Relaxed structures from a DFT study of these cases:
- a 2-atom Ti cluster on bare GaN(10-10)
- a single Ti adatom on bare GaN(10-10)
- a 3-atom Ti cluster on bare GaN(10-10)
- a 4-atom Ti cluster on bare GaN(10-10)
- a 5-atom Ti cluster on bare GaN(10-10)
- a 6-atom Ti cluster on bare GaN(10-10)

They can include metastable forms and reference structures, such as a clean host or a free molecule. Learned potentials proposed many of the starting structures, and made any amorphous part.

A slab (Ga48N48Ti3, net moment 4 μB), relaxed in r2SCAN+rVV10 with the first 48 atoms held:
99
Lattice="10.8451 0 0 -4.9375 9.0948 0 0 0 27.6" pbc="T T F"
N 8.517 0.959 2
N 0.464 2.475 2
N 3.256 3.991 2
N 6.048 5.507 2
N -2.005 7.022 2
N 0.787 8.538 2
Ga 1.319 0.9 2.248
Ga 4.111 2.416 2.248
Ga 6.903 3.932 2.248
Ga -1.15 5.448 2.248
Ga 1.642 6.964 2.248
Ga 4.434 8.479 2.248
Ga 6.825 0.746 2.797
Ga -1.228 2.262 2.797
Ga 1.564 3.778 2.797
Ga 4.356 5.293 2.797
Ga -3.697 6.809 2.797
Ga -0.904 8.325 2.797
N 3.105 0.939 2.882
N 5.898 2.455 2.882
N -2.156 3.97 2.882
N 0.637 5.486 2.882
N 3.429 7.002 2.882
N -4.624 8.518 2.882
N 7.118 0.207 4.729
N -0.935 1.723 4.729
N 1.857 3.238 4.729
N 4.649 4.754 4.729
N -3.404 6.27 4.729
N -0.612 7.786 4.729
Ga -0.011 0.02 4.779
Ga 2.781 1.536 4.779
Ga 5.573 3.052 4.779
Ga -2.48 4.567 4.779
Ga 0.312 6.083 4.779
Ga 3.105 7.599 4.779
N 1.699 0.199 5.649
Ga 8.215 1.514 5.622
N 4.491 1.715 5.649
Ga 0.162 3.03 5.622
N 7.284 3.231 5.649
Ga 2.955 4.546 5.622
N -0.77 4.747 5.649
Ga 5.747 6.062 5.622
N 2.023 6.263 5.649
Ga -2.306 7.578 5.622
N 4.815 7.778 5.649
Ga 0.486 9.093 5.622
Ga 6.992 3.821 7.445
Ga 1.391 0.786 7.532
N 8.539 0.967 7.457
Ga 4.147 2.283 7.482
N 0.462 2.497 7.498
N 3.224 3.993 7.491
Ga -1.051 5.314 7.511
N 6.04 5.511 7.462
Ga 1.688 6.793 7.503
N -2 7.029 7.491
Ga 4.516 8.358 7.479
N 0.788 8.524 7.48
Ga 6.859 0.757 8.33
N 5.922 2.442 8.262
Ga 7.092 6.872 8.332
N 8.675 3.985 8.372
Ga 4.341 5.296 8.393
N 3.412 7.014 8.351
Ga -0.909 8.357 8.379
N 6.181 8.557 8.411
N 3.107 0.98 8.462
Ga -1.224 2.253 8.457
Ga 1.539 3.786 8.485
N 0.612 5.516 8.511
Ga 5.665 2.999 10.027
Ga -2.532 4.669 10.112
Ga 3.046 7.624 10.114
N 7.125 0.253 10.21
N 9.892 1.66 10.248
N 4.698 4.666 10.164
N -3.444 6.351 10.175
N -0.556 7.786 10.314
Ga 5.886 9.076 10.334
Ga 2.78 1.565 10.395
N 1.806 3.249 10.353
Ga 0.329 6.006 10.439
Ga 5.383 0.194 10.918
Ga -2.369 7.725 10.893
N 1.692 0.199 11.152
N 4.58 1.855 11.211
N 7.18 3.501 11.237
Ga 5.803 6.011 11.219
N 4.689 7.72 11.193
Ga 3.003 4.431 11.32
N -0.994 4.85 11.279
N 2.09 6.33 11.263
Ga 8.32 1.329 11.48
Ga 0.163 2.854 11.458
Ti 5.397 3.72 12.404
Ti 3.617 6.668 12.447
Ti 8.79 3.711 12.455

A slab (Ga48N48Ti3, net moment 2 μB), relaxed in r2SCAN+rVV10 with the first 48 atoms held:
99
Lattice="10.8451 0 0 -4.9375 9.0948 0 0 0 27.6" pbc="T T F"
N 8.517 0.959 2
N 0.464 2.475 2
N 3.256 3.991 2
N 6.048 5.507 2
N -2.005 7.022 2
N 0.787 8.538 2
Ga 1.319 0.9 2.248
Ga 4.111 2.416 2.248
Ga 6.903 3.932 2.248
Ga -1.15 5.448 2.248
Ga 1.642 6.964 2.248
Ga 4.434 8.479 2.248
Ga 6.825 0.746 2.797
Ga -1.228 2.262 2.797
Ga 1.564 3.778 2.797
Ga 4.356 5.293 2.797
Ga -3.697 6.809 2.797
Ga -0.904 8.325 2.797
N 3.105 0.939 2.882
N 5.898 2.455 2.882
N -2.156 3.97 2.882
N 0.637 5.486 2.882
N 3.429 7.002 2.882
N -4.624 8.518 2.882
N 7.118 0.207 4.729
N -0.935 1.723 4.729
N 1.857 3.238 4.729
N 4.649 4.754 4.729
N -3.404 6.27 4.729
N -0.612 7.786 4.729
Ga -0.011 0.02 4.779
Ga 2.781 1.536 4.779
Ga 5.573 3.052 4.779
Ga -2.48 4.567 4.779
Ga 0.312 6.083 4.779
Ga 3.105 7.599 4.779
N 1.699 0.199 5.649
Ga 8.215 1.514 5.622
N 4.491 1.715 5.649
Ga 0.162 3.03 5.622
N 7.284 3.231 5.649
Ga 2.955 4.546 5.622
N -0.77 4.747 5.649
Ga 5.747 6.062 5.622
N 2.023 6.263 5.649
Ga -2.306 7.578 5.622
N 4.815 7.778 5.649
Ga 0.486 9.093 5.622
Ga 6.982 3.833 7.43
Ga 1.421 0.795 7.51
N 8.521 0.984 7.498
Ga 4.171 2.297 7.46
N 0.457 2.481 7.492
N 3.24 3.996 7.504
Ga -1.1 5.321 7.472
N 6.02 5.516 7.484
Ga 1.701 6.793 7.504
N -2.014 7.046 7.493
Ga 4.491 8.363 7.479
N 0.801 8.522 7.488
N 5.917 2.456 8.269
N -4.642 8.56 8.347
Ga 6.834 0.738 8.415
N 3.161 0.972 8.431
Ga -1.247 2.327 8.434
N 8.621 4.043 8.398
N 0.598 5.453 8.361
Ga 7.097 6.851 8.366
N 3.415 7.02 8.384
Ga -0.868 8.333 8.438
Ga 1.55 3.751 8.49
Ga 4.327 5.307 8.461
Ga 5.73 3.202 9.961
Ga 0.007 0.003 10.157
N -0.853 1.747 10.247
Ga 8.176 4.755 10.194
Ga 0.138 5.857 10.187
Ga 3.076 7.496 10.211
N 7.075 0.152 10.258
Ga 3.07 1.636 10.278
N 1.942 3.235 10.326
N 4.744 4.819 10.29
N 7.313 6.434 10.289
N -0.669 7.652 10.285
Ga -2.407 7.823 10.913
N 1.726 0.398 11.073
N 7.316 3.191 11.134
N -0.964 4.596 11.096
N 1.761 6.376 11.084
N 4.744 7.911 11.161
N 4.712 2.06 11.276
Ti -1.578 2.913 11.514
Ti 6.586 1.3 11.607
Ga 2.507 4.692 11.584
Ga 5.714 6.193 11.551
Ga 0.843 2.203 11.667
Ga 0.733 8.012 11.755
Ti 4.739 3.829 12.162
Ga 8.923 0.206 12.259

A slab (Ga48N48Ti3, net moment 4 μB), relaxed in PBEsol with the first 48 atoms held:
99
Lattice="10.8451 0 0 -4.9375 9.0948 0 0 0 27.6" pbc="T T F"
N 8.517 0.959 2
N 0.464 2.475 2
N 3.256 3.991 2
N 6.048 5.507 2
N -2.005 7.022 2
N 0.787 8.538 2
Ga 1.319 0.9 2.248
Ga 4.111 2.416 2.248
Ga 6.903 3.932 2.248
Ga -1.15 5.448 2.248
Ga 1.642 6.964 2.248
Ga 4.434 8.479 2.248
Ga 6.825 0.746 2.797
Ga -1.228 2.262 2.797
Ga 1.564 3.778 2.797
Ga 4.356 5.293 2.797
Ga -3.697 6.809 2.797
Ga -0.904 8.325 2.797
N 3.105 0.939 2.882
N 5.898 2.455 2.882
N -2.156 3.97 2.882
N 0.637 5.486 2.882
N 3.429 7.002 2.882
N -4.624 8.518 2.882
N 7.118 0.207 4.729
N -0.935 1.723 4.729
N 1.857 3.238 4.729
N 4.649 4.754 4.729
N -3.404 6.27 4.729
N -0.612 7.786 4.729
Ga -0.011 0.02 4.779
Ga 2.781 1.536 4.779
Ga 5.573 3.052 4.779
Ga -2.48 4.567 4.779
Ga 0.312 6.083 4.779
Ga 3.105 7.599 4.779
N 1.699 0.199 5.649
Ga 8.215 1.514 5.622
N 4.491 1.715 5.649
Ga 0.162 3.03 5.622
N 7.284 3.231 5.649
Ga 2.955 4.546 5.622
N -0.77 4.747 5.649
Ga 5.747 6.062 5.622
N 2.023 6.263 5.649
Ga -2.306 7.578 5.622
N 4.815 7.778 5.649
Ga 0.486 9.093 5.622
Ga 6.993 3.824 7.445
Ga 1.391 0.788 7.535
N 8.539 0.967 7.462
Ga 4.142 2.283 7.482
N 0.461 2.5 7.504
N 3.222 3.997 7.5
Ga -1.05 5.315 7.513
N 6.039 5.512 7.469
Ga 1.687 6.792 7.508
N -1.998 7.032 7.497
Ga 4.515 8.358 7.482
N 0.786 8.521 7.485
Ga 6.858 0.75 8.337
N 5.924 2.436 8.256
Ga 7.094 6.876 8.336
N 8.675 3.984 8.382
Ga 4.341 5.299 8.405
N 3.41 7.017 8.37
Ga -0.908 8.36 8.396
N 6.181 8.56 8.419
N 3.105 0.985 8.479
Ga 9.622 2.25 8.466
Ga 1.538 3.786 8.498
N 0.609 5.517 8.526
Ga 5.657 2.988 10.013
Ga -2.541 4.682 10.111
Ga 3.038 7.637 10.131
N 7.123 0.27 10.228
N 4.703 4.656 10.18
N -3.453 6.362 10.185
N 9.896 1.659 10.26
N -0.553 7.792 10.337
Ga 5.892 9.077 10.34
Ga 2.771 1.571 10.411
N 1.793 3.258 10.376
Ga 0.324 6.007 10.452
Ga -2.369 7.729 10.915
Ga 5.385 0.203 10.96
N 1.689 0.205 11.184
N 4.577 1.878 11.243
Ga 5.806 6.009 11.243
N 4.682 7.73 11.225
N 7.156 3.53 11.257
Ga 3.009 4.425 11.339
N -1.016 4.856 11.308
N 2.088 6.336 11.291
Ga 8.331 1.336 11.506
Ga 0.138 2.86 11.487
Ti 5.393 3.729 12.36
Ti 8.738 3.728 12.445
Ti 3.62 6.662 12.433

A slab (Ga48N48Ti3, net moment 4 μB), relaxed in rev-vdW-DF2 with the first 48 atoms held:
99
Lattice="10.8451 0 0 -4.9375 9.0948 0 0 0 27.6" pbc="T T F"
N 8.517 0.959 2
N 0.464 2.475 2
N 3.256 3.991 2
N 6.048 5.507 2
N -2.005 7.022 2
N 0.787 8.538 2
Ga 1.319 0.9 2.248
Ga 4.111 2.416 2.248
Ga 6.903 3.932 2.248
Ga -1.15 5.448 2.248
Ga 1.642 6.964 2.248
Ga 4.434 8.479 2.248
Ga 6.825 0.746 2.797
Ga -1.228 2.262 2.797
Ga 1.564 3.778 2.797
Ga 4.356 5.293 2.797
Ga -3.697 6.809 2.797
Ga -0.904 8.325 2.797
N 3.105 0.939 2.882
N 5.898 2.455 2.882
N -2.156 3.97 2.882
N 0.637 5.486 2.882
N 3.429 7.002 2.882
N -4.624 8.518 2.882
N 7.118 0.207 4.729
N -0.935 1.723 4.729
N 1.857 3.238 4.729
N 4.649 4.754 4.729
N -3.404 6.27 4.729
N -0.612 7.786 4.729
Ga -0.011 0.02 4.779
Ga 2.781 1.536 4.779
Ga 5.573 3.052 4.779
Ga -2.48 4.567 4.779
Ga 0.312 6.083 4.779
Ga 3.105 7.599 4.779
N 1.699 0.199 5.649
Ga 8.215 1.514 5.622
N 4.491 1.715 5.649
Ga 0.162 3.03 5.622
N 7.284 3.231 5.649
Ga 2.955 4.546 5.622
N -0.77 4.747 5.649
Ga 5.747 6.062 5.622
N 2.023 6.263 5.649
Ga -2.306 7.578 5.622
N 4.815 7.778 5.649
Ga 0.486 9.093 5.622
N 8.539 0.969 7.477
Ga 4.144 2.279 7.5
N 0.46 2.501 7.521
Ga 6.995 3.819 7.463
N 3.221 3.996 7.512
Ga -1.048 5.311 7.533
N 6.04 5.512 7.48
Ga 1.688 6.788 7.525
N -1.999 7.03 7.512
Ga 4.518 8.356 7.498
N 0.785 8.523 7.499
Ga 1.393 0.785 7.554
N 5.922 2.44 8.297
Ga 6.86 0.748 8.37
N 8.676 3.981 8.418
Ga 4.344 5.293 8.433
Ga 7.096 6.868 8.374
N 3.412 7.015 8.397
Ga -0.907 8.354 8.429
N 3.107 0.984 8.514
Ga 9.626 2.244 8.507
Ga 1.543 3.781 8.534
N 6.181 8.559 8.455
N 0.611 5.515 8.562
Ga 5.658 2.998 10.065
N 4.696 4.668 10.222
Ga 8.311 4.665 10.166
N 7.39 6.353 10.233
Ga 3.045 7.627 10.169
N 7.128 0.265 10.265
N 9.897 1.663 10.316
N 1.806 3.257 10.424
N -0.556 7.79 10.376
Ga 5.894 9.073 10.389
Ga 2.78 1.562 10.463
Ga 0.326 6.007 10.504
Ga 5.4 0.182 11.041
Ga -2.366 7.709 11.005
N 1.691 0.201 11.257
N 4.59 1.87 11.32
N 7.166 3.515 11.332
Ga 5.811 5.986 11.331
N 4.679 7.733 11.294
Ga 3.022 4.413 11.425
N -1.02 4.874 11.386
N 2.08 6.351 11.362
Ga 8.336 1.31 11.595
Ga 0.166 2.84 11.571
Ti 5.419 3.657 12.46
Ti 8.759 3.741 12.538
Ti 3.599 6.692 12.515

A slab (Ga48N48Ti4, net moment 2 μB), relaxed in r2SCAN+rVV10 with the first 48 atoms held:
100
Lattice="10.8451 0 0 -4.9375 9.0948 0 0 0 27.6" pbc="T T F"
N 8.517 0.959 2
N 0.464 2.475 2
N 3.256 3.991 2
N 6.048 5.507 2
N -2.005 7.022 2
N 0.787 8.538 2
Ga 1.319 0.9 2.248
Ga 4.111 2.416 2.248
Ga 6.903 3.932 2.248
Ga -1.15 5.448 2.248
Ga 1.642 6.964 2.248
Ga 4.434 8.479 2.248
Ga 6.825 0.746 2.797
Ga -1.228 2.262 2.797
Ga 1.564 3.778 2.797
Ga 4.356 5.293 2.797
Ga -3.697 6.809 2.797
Ga -0.904 8.325 2.797
N 3.105 0.939 2.882
N 5.898 2.455 2.882
N -2.156 3.97 2.882
N 0.637 5.486 2.882
N 3.429 7.002 2.882
N -4.624 8.518 2.882
N 7.118 0.207 4.729
N -0.935 1.723 4.729
N 1.857 3.238 4.729
N 4.649 4.754 4.729
N -3.404 6.27 4.729
N -0.612 7.786 4.729
Ga -0.011 0.02 4.779
Ga 2.781 1.536 4.779
Ga 5.573 3.052 4.779
Ga -2.48 4.567 4.779
Ga 0.312 6.083 4.779
Ga 3.105 7.599 4.779
N 1.699 0.199 5.649
Ga 8.215 1.514 5.622
N 4.491 1.715 5.649
Ga 0.162 3.03 5.622
N 7.284 3.231 5.649
Ga 2.955 4.546 5.622
N -0.77 4.747 5.649
Ga 5.747 6.062 5.622
N 2.023 6.263 5.649
Ga -2.306 7.578 5.622
N 4.815 7.778 5.649
Ga 0.486 9.093 5.622
Ga 1.373 0.761 7.48
N 8.514 0.965 7.508
Ga 4.198 2.295 7.48
N 0.455 2.474 7.466
Ga 6.994 3.8 7.517
N 3.261 3.998 7.466
Ga -1.102 5.312 7.475
N 6.044 5.512 7.509
Ga 1.73 6.849 7.475
N -2.005 7.03 7.476
Ga 4.495 8.331 7.516
N 0.781 8.542 7.476
N 3.093 0.962 8.32
N 0.625 5.507 8.309
Ga 6.797 0.741 8.41
Ga -1.216 2.3 8.406
N 5.892 2.475 8.401
Ga 1.552 3.799 8.367
N -2.147 4.01 8.448
Ga 4.318 5.305 8.406
Ga -3.676 6.83 8.411
N 3.391 7.016 8.448
Ga -0.926 8.365 8.394
N 6.206 8.533 8.401
Ga 0.281 6.14 10.049
Ga 2.77 1.556 10.116
N 1.862 3.229 10.141
N -0.625 7.811 10.215
N 7.103 0.143 10.29
N -0.91 1.724 10.292
Ga 5.65 3.071 10.256
N 4.633 4.734 10.293
N -3.34 6.249 10.291
Ga 5.837 9.06 10.255
Ga -2.416 4.529 10.367
Ga 3.103 7.526 10.367
Ga 8.141 1.607 10.894
Ga 5.712 6.173 10.895
N 1.684 0.248 11.014
N 4.458 1.755 11.019
N 7.309 3.215 11.162
N -0.658 4.827 11.207
N 1.894 6.215 11.206
N 4.816 7.745 11.164
Ga 0.312 2.885 11.34
Ga 2.995 4.341 11.34
Ga -2.228 7.525 11.362
Ga 0.49 8.999 11.358
Ti 0.727 5.325 12.411
Ti 1.851 0.444 12.834
Ti 4.191 1.702 12.838
Ti 1.921 3.123 13.609

A slab (Ga48N48Ti4, net moment 2 μB), relaxed in r2SCAN+rVV10 with the first 48 atoms held:
100
Lattice="10.8451 0 0 -4.9375 9.0948 0 0 0 27.6" pbc="T T F"
N 8.517 0.959 2
N 0.464 2.475 2
N 3.256 3.991 2
N 6.048 5.507 2
N -2.005 7.022 2
N 0.787 8.538 2
Ga 1.319 0.9 2.248
Ga 4.111 2.416 2.248
Ga 6.903 3.932 2.248
Ga -1.15 5.448 2.248
Ga 1.642 6.964 2.248
Ga 4.434 8.479 2.248
Ga 6.825 0.746 2.797
Ga -1.228 2.262 2.797
Ga 1.564 3.778 2.797
Ga 4.356 5.293 2.797
Ga -3.697 6.809 2.797
Ga -0.904 8.325 2.797
N 3.105 0.939 2.882
N 5.898 2.455 2.882
N -2.156 3.97 2.882
N 0.637 5.486 2.882
N 3.429 7.002 2.882
N -4.624 8.518 2.882
N 7.118 0.207 4.729
N -0.935 1.723 4.729
N 1.857 3.238 4.729
N 4.649 4.754 4.729
N -3.404 6.27 4.729
N -0.612 7.786 4.729
Ga -0.011 0.02 4.779
Ga 2.781 1.536 4.779
Ga 5.573 3.052 4.779
Ga -2.48 4.567 4.779
Ga 0.312 6.083 4.779
Ga 3.105 7.599 4.779
N 1.699 0.199 5.649
Ga 8.215 1.514 5.622
N 4.491 1.715 5.649
Ga 0.162 3.03 5.622
N 7.284 3.231 5.649
Ga 2.955 4.546 5.622
N -0.77 4.747 5.649
Ga 5.747 6.062 5.622
N 2.023 6.263 5.649
Ga -2.306 7.578 5.622
N 4.815 7.778 5.649
Ga 0.486 9.093 5.622
Ga 1.365 0.764 7.478
N 8.511 0.964 7.503
Ga 4.199 2.302 7.478
N 0.459 2.481 7.473
Ga 6.998 3.806 7.512
N 3.253 3.997 7.472
Ga -1.095 5.308 7.479
N 6.047 5.515 7.502
Ga 1.729 6.841 7.478
N -2.006 7.025 7.472
Ga 4.489 8.331 7.514
N 0.785 8.54 7.471
N 3.092 0.964 8.318
N 0.63 5.499 8.324
Ga 6.797 0.741 8.405
Ga -1.22 2.303 8.399
N 5.899 2.475 8.388
Ga 1.557 3.791 8.41
Ga 4.317 5.31 8.397
Ga -3.677 6.83 8.406
Ga -0.927 8.365 8.367
N 6.203 8.529 8.393
N -2.147 4.016 8.453
N 3.385 7.02 8.451
Ga 2.777 1.544 10.111
Ga 0.29 6.126 10.066
Ga 5.665 3.099 10.231
N 1.868 3.216 10.2
N -0.622 7.801 10.177
Ga 5.813 9.063 10.241
N 7.093 0.141 10.297
N -0.925 1.719 10.26
N 4.647 4.745 10.256
N -3.338 6.254 10.298
Ga -2.404 4.534 10.379
Ga 3.09 7.515 10.378
Ga 8.141 1.609 10.883
Ga 5.704 6.178 10.883
N 1.681 0.2 10.981
N 4.505 1.736 10.97
N 7.314 3.218 11.161
N -0.652 4.827 11.238
N 1.892 6.202 11.24
N 4.806 7.747 11.159
Ga -2.239 7.545 11.302
Ga 0.47 9.018 11.299
Ga 0.304 2.828 11.412
Ga 3.051 4.312 11.412
Ti 0.712 5.341 12.432
Ti 1.849 0.564 12.769
Ti 4.159 1.824 12.763
Ti -0.802 8.113 13.524

A slab (Ga48N48Ti4, net moment 4 μB), relaxed in r2SCAN+rVV10 with the first 48 atoms held:
100
Lattice="10.8451 0 0 -4.9375 9.0948 0 0 0 27.6" pbc="T T F"
N 8.517 0.959 2
N 0.464 2.475 2
N 3.256 3.991 2
N 6.048 5.507 2
N -2.005 7.022 2
N 0.787 8.538 2
Ga 1.319 0.9 2.248
Ga 4.111 2.416 2.248
Ga 6.903 3.932 2.248
Ga -1.15 5.448 2.248
Ga 1.642 6.964 2.248
Ga 4.434 8.479 2.248
Ga 6.825 0.746 2.797
Ga -1.228 2.262 2.797
Ga 1.564 3.778 2.797
Ga 4.356 5.293 2.797
Ga -3.697 6.809 2.797
Ga -0.904 8.325 2.797
N 3.105 0.939 2.882
N 5.898 2.455 2.882
N -2.156 3.97 2.882
N 0.637 5.486 2.882
N 3.429 7.002 2.882
N -4.624 8.518 2.882
N 7.118 0.207 4.729
N -0.935 1.723 4.729
N 1.857 3.238 4.729
N 4.649 4.754 4.729
N -3.404 6.27 4.729
N -0.612 7.786 4.729
Ga -0.011 0.02 4.779
Ga 2.781 1.536 4.779
Ga 5.573 3.052 4.779
Ga -2.48 4.567 4.779
Ga 0.312 6.083 4.779
Ga 3.105 7.599 4.779
N 1.699 0.199 5.649
Ga 8.215 1.514 5.622
N 4.491 1.715 5.649
Ga 0.162 3.03 5.622
N 7.284 3.231 5.649
Ga 2.955 4.546 5.622
N -0.77 4.747 5.649
Ga 5.747 6.062 5.622
N 2.023 6.263 5.649
Ga -2.306 7.578 5.622
N 4.815 7.778 5.649
Ga 0.486 9.093 5.622
Ga 1.414 0.77 7.505
N 8.513 0.949 7.469
Ga 4.168 2.267 7.541
N 0.499 2.492 7.491
Ga 6.942 3.809 7.468
N 3.249 3.988 7.482
Ga -1.032 5.337 7.488
N 6.032 5.517 7.454
Ga 1.7 6.816 7.513
N -2.001 7.026 7.474
Ga 4.505 8.336 7.469
N 0.764 8.534 7.501
Ga 6.792 0.799 8.33
Ga -1.218 2.269 8.303
N -2.143 3.959 8.272
N 5.893 2.497 8.418
Ga 4.351 5.295 8.405
Ga 7.123 6.834 8.364
N 3.425 7.03 8.38
Ga -0.954 8.332 8.434
N 6.188 8.547 8.381
N 3.065 0.957 8.481
Ga 1.598 3.808 8.455
N 0.634 5.512 8.491
Ga -2.432 4.564 10.028
N 7.442 6.214 10.131
Ga 10.831 0.012 10.204
N 7.127 0.267 10.223
N -0.932 1.74 10.212
N 4.636 4.709 10.191
Ga 3.1 7.646 10.162
Ga 5.559 3.033 10.338
N -0.625 7.748 10.308
Ga 2.733 1.448 10.446
N 1.879 3.239 10.364
Ga 0.381 6.084 10.427
Ga 5.341 0.117 10.906
Ga 8.158 1.69 10.941
Ga 0.087 3.191 10.918
N 4.486 1.697 11.155
N 7.349 3.36 11.202
N -0.864 4.764 11.207
Ga 5.81 5.839 11.221
N 2.097 6.417 11.248
N 1.572 0.1 11.27
Ga -2.306 7.447 11.331
N 4.733 7.915 11.276
Ga 3.072 4.486 11.454
Ti 8.037 4.955 12.568
Ti 3.603 6.757 12.577
Ti 6.341 7.991 12.649
Ti 5.646 5.68 13.889

A slab (Ga48N48Ti4, net moment 2 μB), relaxed in r2SCAN+rVV10 with the first 48 atoms held:
100
Lattice="10.8451 0 0 -4.9375 9.0948 0 0 0 27.6" pbc="T T F"
N 8.517 0.959 2
N 0.464 2.475 2
N 3.256 3.991 2
N 6.048 5.507 2
N -2.005 7.022 2
N 0.787 8.538 2
Ga 1.319 0.9 2.248
Ga 4.111 2.416 2.248
Ga 6.903 3.932 2.248
Ga -1.15 5.448 2.248
Ga 1.642 6.964 2.248
Ga 4.434 8.479 2.248
Ga 6.825 0.746 2.797
Ga -1.228 2.262 2.797
Ga 1.564 3.778 2.797
Ga 4.356 5.293 2.797
Ga -3.697 6.809 2.797
Ga -0.904 8.325 2.797
N 3.105 0.939 2.882
N 5.898 2.455 2.882
N -2.156 3.97 2.882
N 0.637 5.486 2.882
N 3.429 7.002 2.882
N -4.624 8.518 2.882
N 7.118 0.207 4.729
N -0.935 1.723 4.729
N 1.857 3.238 4.729
N 4.649 4.754 4.729
N -3.404 6.27 4.729
N -0.612 7.786 4.729
Ga -0.011 0.02 4.779
Ga 2.781 1.536 4.779
Ga 5.573 3.052 4.779
Ga -2.48 4.567 4.779
Ga 0.312 6.083 4.779
Ga 3.105 7.599 4.779
N 1.699 0.199 5.649
Ga 8.215 1.514 5.622
N 4.491 1.715 5.649
Ga 0.162 3.03 5.622
N 7.284 3.231 5.649
Ga 2.955 4.546 5.622
N -0.77 4.747 5.649
Ga 5.747 6.062 5.622
N 2.023 6.263 5.649
Ga -2.306 7.578 5.622
N 4.815 7.778 5.649
Ga 0.486 9.093 5.622
Ga 1.377 0.757 7.494
N 8.51 0.965 7.513
Ga 4.204 2.289 7.494
N 0.448 2.463 7.463
Ga 6.981 3.787 7.532
N 3.273 3.995 7.463
Ga -1.118 5.309 7.461
N 6.047 5.51 7.51
Ga 1.743 6.859 7.462
N -2.017 7.028 7.466
Ga 4.509 8.34 7.528
N 0.79 8.548 7.468
Ga 1.557 3.789 8.304
N 0.633 5.491 8.253
Ga 6.79 0.743 8.441
N 3.087 0.976 8.371
Ga -1.225 2.288 8.415
N 5.878 2.47 8.437
N -2.15 4.008 8.442
Ga 4.331 5.303 8.412
Ga -3.686 6.837 8.415
N 3.4 7.018 8.434
Ga -0.924 8.369 8.356
N -4.628 8.546 8.434
Ga 0.281 6.137 9.967
N 1.851 3.232 10.117
N -0.623 7.797 10.148
Ga 2.839 1.469 10.217
N 7.082 0.157 10.317
N -0.89 1.722 10.319
Ga 5.627 2.998 10.341
N 4.639 4.706 10.306
N -3.355 6.265 10.304
Ga 3.107 7.576 10.341
Ga 5.893 9.06 10.331
Ga -2.449 4.547 10.351
Ga 8.146 1.598 10.918
Ga 5.696 6.162 10.91
N -0.637 4.822 11.147
N 1.928 6.169 11.096
N 4.809 7.738 11.147
N 1.717 0.197 11.197
N 4.496 1.681 11.215
N 7.328 3.215 11.152
Ti 2.842 4.485 11.239
Ti 0.261 3.124 11.254
Ga -2.215 7.582 11.28
Ga 0.454 8.916 11.491
Ti 0.517 5.844 12.486
Ga 1.484 1.212 12.866
Ga 3.791 2.439 12.872
Ti 1.694 3.588 13.633

A slab (Ga48N48Ti4, net moment 4 μB), relaxed in r2SCAN+rVV10 with the first 48 atoms held:
100
Lattice="10.8451 0 0 -4.9375 9.0948 0 0 0 27.6" pbc="T T F"
N 8.517 0.959 2
N 0.464 2.475 2
N 3.256 3.991 2
N 6.048 5.507 2
N -2.005 7.022 2
N 0.787 8.538 2
Ga 1.319 0.9 2.248
Ga 4.111 2.416 2.248
Ga 6.903 3.932 2.248
Ga -1.15 5.448 2.248
Ga 1.642 6.964 2.248
Ga 4.434 8.479 2.248
Ga 6.825 0.746 2.797
Ga -1.228 2.262 2.797
Ga 1.564 3.778 2.797
Ga 4.356 5.293 2.797
Ga -3.697 6.809 2.797
Ga -0.904 8.325 2.797
N 3.105 0.939 2.882
N 5.898 2.455 2.882
N -2.156 3.97 2.882
N 0.637 5.486 2.882
N 3.429 7.002 2.882
N -4.624 8.518 2.882
N 7.118 0.207 4.729
N -0.935 1.723 4.729
N 1.857 3.238 4.729
N 4.649 4.754 4.729
N -3.404 6.27 4.729
N -0.612 7.786 4.729
Ga -0.011 0.02 4.779
Ga 2.781 1.536 4.779
Ga 5.573 3.052 4.779
Ga -2.48 4.567 4.779
Ga 0.312 6.083 4.779
Ga 3.105 7.599 4.779
N 1.699 0.199 5.649
Ga 8.215 1.514 5.622
N 4.491 1.715 5.649
Ga 0.162 3.03 5.622
N 7.284 3.231 5.649
Ga 2.955 4.546 5.622
N -0.77 4.747 5.649
Ga 5.747 6.062 5.622
N 2.023 6.263 5.649
Ga -2.306 7.578 5.622
N 4.815 7.778 5.649
Ga 0.486 9.093 5.622
Ga 1.401 0.768 7.476
N 8.491 0.947 7.509
Ga 4.185 2.277 7.458
N 0.45 2.472 7.487
Ga 6.968 3.791 7.475
N 3.256 3.991 7.467
Ga -1.108 5.301 7.494
N 6.057 5.516 7.487
Ga 1.687 6.882 7.464
N -1.981 7.039 7.51
Ga 4.535 8.363 7.495
N 0.764 8.582 7.52
Ga 1.546 3.84 8.344
Ga 4.313 5.343 8.344
N 0.615 5.524 8.317
N 3.408 7.042 8.319
N 3.092 0.995 8.38
Ga 9.594 2.221 8.434
N 5.856 2.497 8.376
N 8.665 3.939 8.386
Ga -3.65 6.805 8.433
N -4.583 8.522 8.389
Ga 6.802 0.768 8.511
Ga -0.909 8.356 8.517
Ga 2.71 1.763 10.113
Ga 5.42 3.243 10.109
Ga 0.332 5.989 10.148
Ga 0.253 0.013 10.243
N 1.805 3.42 10.239
Ga 8.228 4.339 10.239
N 4.523 4.9 10.242
Ga 3.174 7.528 10.152
N -0.825 1.652 10.301
N 7.44 6.137 10.298
N 7.149 0.142 10.355
N -0.576 7.725 10.357
Ga 0.045 3.191 10.915
Ga 5.677 6.249 10.915
N 1.881 0.35 11.146
N 4.468 1.764 11.078
N 7.059 3.151 11.131
N -0.906 4.793 11.069
N 1.972 6.353 11.115
N 4.85 7.918 11.074
Ti 6.434 1.499 11.647
Ga 2.907 4.623 11.579
Ga 8.899 0.684 11.731
Ga -1.975 6.553 11.72
Ti -1.339 9.062 11.681
Ga 1.106 7.932 11.84
Ti 4.114 2.36 13.075
Ti 5.225 0.399 13.993
